Relaxed structures from a DFT study of these cases:
- Ga in place of one Al atom in the top plane of the Al-terminated θ-CuAl2(001) surface
- Ga in place of one Al atom 2.3 Å below the Al-terminated θ-CuAl2(001) surface
- Ga in place of one Al atom 4.7 Å below the Al-terminated θ-CuAl2(001) surface

They can include metastable forms, forms that only their symmetry keeps from distorting, and reference structures, such as a clean host or a free molecule. Many lattices were held, and may come from another functional. Learned potentials proposed many of the starting structures, and made any amorphous part.

A slab (47 Al, 20 Cu and 1 Ga atoms), relaxed in rev-vdW-DF2 with the first 24 atoms held:
68
Lattice="8.5418 0 0 0 8.5418 0 0 0 25.7" pbc="T T F"
Al 2.135 0.783 5.5
Al 5.054 2.135 5.5
Al 7.758 2.135 5.5
Al 2.135 3.488 5.5
Al 6.406 5.054 5.5
Al 0.783 6.406 5.5
Al 3.488 6.406 5.5
Al 6.406 7.758 5.5
Cu 0 0 6.717
Cu 4.271 0 6.717
Cu 0 4.271 6.717
Cu 4.271 4.271 6.717
Al 6.406 0.783 7.934
Al 0.783 2.135 7.934
Al 3.488 2.135 7.934
Al 6.406 3.488 7.934
Al 2.135 5.054 7.934
Al 5.054 6.406 7.934
Al 7.758 6.406 7.934
Al 2.135 7.758 7.934
Cu 0 0 9.15
Cu 4.271 0 9.15
Cu 0 4.271 9.15
Cu 4.271 4.271 9.15
Al 2.137 0.777 10.365
Al 5.046 2.136 10.365
Al 7.764 2.136 10.361
Al 2.136 3.494 10.365
Al 6.405 5.049 10.363
Al 0.779 6.406 10.361
Al 3.497 6.407 10.364
Al 6.405 7.766 10.363
Cu 0 0 11.559
Cu 4.27 0.001 11.565
Cu -0.001 4.271 11.559
Cu 4.27 4.271 11.565
Al 6.405 0.778 12.745
Al 0.783 2.136 12.741
Al 6.405 3.493 12.744
Al 2.139 5.049 12.748
Al 7.757 6.407 12.74
Al 2.139 7.765 12.749
Al 3.498 2.136 12.758
Al 5.038 6.407 12.753
Cu 0.004 0.001 13.978
Cu 0.004 4.271 13.977
Cu 4.274 4.275 13.995
Cu 4.274 8.538 13.996
Al 7.759 2.136 15.143
Al 6.414 5.056 15.145
Al 0.809 6.407 15.126
Al 6.414 7.759 15.146
Al 2.143 0.786 15.157
Al 5.056 2.136 15.161
Al 2.143 3.485 15.156
Al 3.508 6.407 15.192
Cu 0.001 0.004 16.457
Cu 4.272 0.003 16.49
Cu 0.001 4.268 16.457
Cu 4.272 4.269 16.488
Al 6.416 0.832 17.437
Al 0.822 2.136 17.441
Al 6.417 3.441 17.437
Al 2.121 5.094 17.446
Al 7.779 6.406 17.432
Al 2.121 7.721 17.448
Al 3.449 2.136 17.46
Ga 5.187 6.406 17.475

A slab (47 Al, 20 Cu and 1 Ga atoms), relaxed in rev-vdW-DF2 with the first 24 atoms held:
68
Lattice="8.5418 0 0 0 8.5418 0 0 0 25.7" pbc="T T F"
Al 2.135 0.783 5.5
Al 5.054 2.135 5.5
Al 7.758 2.135 5.5
Al 2.135 3.488 5.5
Al 6.406 5.054 5.5
Al 0.783 6.406 5.5
Al 3.488 6.406 5.5
Al 6.406 7.758 5.5
Cu 0 0 6.717
Cu 4.271 0 6.717
Cu 0 4.271 6.717
Cu 4.271 4.271 6.717
Al 6.406 0.783 7.934
Al 0.783 2.135 7.934
Al 3.488 2.135 7.934
Al 6.406 3.488 7.934
Al 2.135 5.054 7.934
Al 5.054 6.406 7.934
Al 7.758 6.406 7.934
Al 2.135 7.758 7.934
Cu 0 0 9.15
Cu 4.271 0 9.15
Cu 0 4.271 9.15
Cu 4.271 4.271 9.15
Al 2.132 0.779 10.361
Al 5.046 2.136 10.366
Al 7.761 2.136 10.364
Al 2.132 3.493 10.36
Al 6.405 5.05 10.363
Al 0.769 6.407 10.371
Al 3.483 6.407 10.356
Al 6.406 7.764 10.363
Cu 8.534 0.001 11.567
Cu 4.268 4.274 11.56
Cu 8.534 4.271 11.567
Cu 4.268 8.54 11.56
Al 3.485 2.136 12.742
Al 2.127 5.042 12.736
Al 5.037 6.407 12.748
Al 2.127 7.771 12.736
Al 6.395 0.776 12.755
Al 0.77 2.136 12.755
Al 6.395 3.494 12.754
Al 7.756 6.407 12.758
Cu 8.528 0.012 13.997
Cu 4.251 4.274 13.986
Cu 8.528 4.26 13.997
Cu 4.251 8.539 13.986
Al 5.034 2.136 15.147
Ga 0.823 6.407 15.134
Al 2.129 0.793 15.162
Al 7.735 2.137 15.17
Al 2.128 3.48 15.161
Al 6.387 5.056 15.158
Al 3.479 6.407 15.161
Al 6.387 7.759 15.159
Cu 8.518 0.026 16.49
Cu 8.518 4.247 16.489
Cu 4.242 4.289 16.477
Cu 4.243 8.525 16.478
Al 6.369 0.825 17.449
Al 0.861 2.138 17.444
Al 6.367 3.451 17.449
Al 5.115 6.407 17.45
Al 7.747 6.408 17.441
Al 3.489 2.136 17.471
Al 2.102 5.085 17.47
Al 2.104 7.73 17.47

A slab (47 Al, 20 Cu and 1 Ga atoms), relaxed in rev-vdW-DF2 with the first 24 atoms held:
68
Lattice="8.5418 0 0 0 8.5418 0 0 0 25.7" pbc="T T F"
Al 2.135 0.783 5.5
Al 5.054 2.135 5.5
Al 7.758 2.135 5.5
Al 2.135 3.488 5.5
Al 6.406 5.054 5.5
Al 0.783 6.406 5.5
Al 3.488 6.406 5.5
Al 6.406 7.758 5.5
Cu 0 0 6.717
Cu 4.271 0 6.717
Cu 0 4.271 6.717
Cu 4.271 4.271 6.717
Al 6.406 0.783 7.934
Al 0.783 2.135 7.934
Al 3.488 2.135 7.934
Al 6.406 3.488 7.934
Al 2.135 5.054 7.934
Al 5.054 6.406 7.934
Al 7.758 6.406 7.934
Al 2.135 7.758 7.934
Cu 0 0 9.15
Cu 4.271 0 9.15
Cu 0 4.271 9.15
Cu 4.271 4.271 9.15
Al 2.148 0.777 10.367
Al 5.056 2.136 10.364
Al 7.77 2.135 10.366
Al 2.148 3.493 10.367
Al 6.412 5.04 10.35
Al 0.788 6.407 10.367
Al 3.506 6.407 10.375
Al 6.412 7.772 10.352
Cu 0.019 0.012 11.561
Cu 0.019 4.26 11.56
Cu 4.294 4.274 11.567
Cu 4.294 8.54 11.567
Al 0.808 2.136 12.744
Ga 7.741 6.407 12.743
Al 6.424 0.786 12.753
Al 3.528 2.136 12.761
Al 6.424 3.487 12.752
Al 2.163 5.046 12.752
Al 5.073 6.407 12.756
Al 2.163 7.77 12.754
Cu 0.026 0.011 13.985
Cu 0.026 4.262 13.983
Cu 4.301 4.277 13.999
Cu 4.301 8.538 14
Al 0.814 6.408 15.14
Al 2.161 0.787 15.16
Al 5.075 2.137 15.173
Al 7.773 2.137 15.151
Al 2.161 3.488 15.158
Al 6.428 5.052 15.175
Al 3.517 6.407 15.173
Al 6.428 7.764 15.176
Cu 0.024 0 16.464
Cu 4.293 0.002 16.496
Cu 0.023 4.275 16.461
Cu 4.293 4.271 16.495
Al 3.44 2.138 17.449
Al 2.15 5.093 17.449
Al 2.151 7.716 17.446
Al 6.437 0.827 17.452
Al 0.814 2.138 17.451
Al 6.436 3.449 17.451
Al 5.144 6.407 17.454
Al 7.771 6.407 17.452
